Relaxed point defects in Po2MgTe2Be3 (P3m1)

Each is one defect in a periodic cell, named by the atoms that it adds and removes. Nearby atoms may have rearranged, and its site needn't be the most stable one. Unless it was free, the lattice is the bulk crystal's, which may come from another functional.

One interstitial H atom (Be21HMg7Po14Te14, charge +1), loosely relaxed in r2SCAN+rVV10:
57
Lattice="-8.2726 -7.1643 0 -10.3408 3.5822 0 0 0 -13.6341" pbc="T T T"
Mg -8.204 -2.312 -11.584
Mg -16.538 -2.283 -11.472
Mg -10.342 1.143 -11.372
Mg -10.45 -6.094 -11.346
Mg -12.471 -2.351 -11.263
Mg -4.187 -2.315 -11.28
Mg -6.348 1.287 -11.206
H -9.238 -3.281 -10.064
Te -12.441 -4.785 -10.035
Te -8.39 -4.815 -9.952
Te -10.299 -1.264 -10.013
Te -2.053 -1.28 -10.006
Te -14.548 -1.154 -10.023
Te -6.294 -1.173 -10.027
Te -8.429 2.542 -10.024
Be -12.435 -4.807 -7.609
Be -14.507 -1.21 -7.6
Be -10.352 -1.233 -7.57
Be -6.232 -1.225 -7.599
Be -2.088 -1.241 -7.588
Be -8.307 2.37 -7.599
Be -8.296 -4.828 -7.486
Po -10.38 -6.008 -6.716
Po -16.548 -2.411 -6.71
Po -12.433 -2.408 -6.745
Po -8.28 -2.412 -6.716
Po -4.16 -2.402 -6.73
Po -10.354 1.168 -6.73
Po -6.229 1.178 -6.746
Be -10.348 -5.995 -4.185
Be -16.539 -2.402 -4.18
Be -12.404 -2.405 -4.204
Be -8.271 -2.408 -4.182
Be -4.133 -2.403 -4.194
Be -10.333 1.172 -4.197
Be -6.204 1.186 -4.2
Te -12.405 -4.8 -3.41
Te -8.275 -4.809 -3.436
Te -14.469 -1.22 -3.418
Te -10.338 -1.227 -3.429
Te -6.202 -1.218 -3.427
Te -2.059 -1.231 -3.43
Te -8.271 2.364 -3.423
Be -12.379 -4.8 -1
Be -8.266 -4.794 -1.045
Be -14.419 -1.224 -1.017
Be -10.317 -1.214 -1.031
Be -6.173 -1.183 -1.025
Be -2.048 -1.219 -1.031
Be -8.247 2.412 -1.027
Po -6.197 -3.625 -0.066
Po -8.256 -0.018 -0.06
Po -14.455 -3.623 -0.028
Po -10.291 -3.615 -0.006
Po -4.099 -0.053 -0.034
Po -12.368 -0.047 -0.025
Po -10.327 3.558 -0.039

One interstitial H atom (Be21HMg7Po14Te14, charge -1), loosely relaxed in r2SCAN+rVV10:
57
Lattice="-8.2726 -7.1643 0 -10.3408 3.5822 0 0 0 -13.6341" pbc="T T T"
Po -14.55 -3.614 -13.63
Po -10.533 -3.568 -13.588
Po -6.135 -3.65 -13.628
Po -8.268 -0.142 -13.591
Po -0.194 -0.066 -13.526
Mg -12.255 -2.448 -11.409
Mg -8.26 -2.25 -11.44
Mg -10.317 -5.853 -11.309
Mg -4.099 -2.353 -11.302
Mg -16.471 -2.324 -11.259
Mg -10.333 1.16 -11.326
Mg -6.239 1.177 -11.341
Te -8.231 -4.666 -10.065
Te -14.33 -1.191 -10.069
Te -12.451 -4.788 -10.008
Te -10.31 -1.19 -9.974
Te -6.18 -1.196 -10.003
Te -2.033 -1.13 -10.043
Te -8.284 2.406 -10.039
Be -8.285 -4.763 -7.658
Be -14.455 -1.206 -7.665
Be -12.442 -4.799 -7.609
Be -10.357 -1.207 -7.587
Be -6.222 -1.214 -7.605
Be -2.091 -1.2 -7.635
Be -8.296 2.371 -7.632
Po -10.351 -5.963 -6.755
Po -16.539 -2.373 -6.819
Po -12.418 -2.398 -6.721
Po -8.286 -2.388 -6.714
Po -4.147 -2.398 -6.747
Po -10.366 1.197 -6.736
Po -6.232 1.184 -6.721
Be -16.571 -2.39 -4.305
Be -10.381 -5.971 -4.214
Be -12.425 -2.387 -4.186
Be -8.294 -2.382 -4.177
Be -4.153 -2.408 -4.206
Be -10.382 1.182 -4.198
Be -6.229 1.18 -4.177
Te -8.312 -4.796 -3.47
Te -8.322 2.372 -3.479
Te -12.45 -4.792 -3.404
Te -14.482 -1.214 -3.41
Te -10.364 -1.211 -3.387
Te -6.227 -1.23 -3.402
Te -2.107 -1.198 -3.436
H -16.659 -2.462 -1.72
Be -7.47 -5.37 -1.292
Be -16.682 -3.801 -1.287
Be -12.479 -4.783 -0.979
Be -6.252 -1.256 -0.98
Be -14.383 -1.195 -0.953
Be -10.341 -1.223 -0.951
Be -2.15 -1.183 -1.035
Po -4.214 -0.055 -0.035
Po -12.377 0.038 -0.038
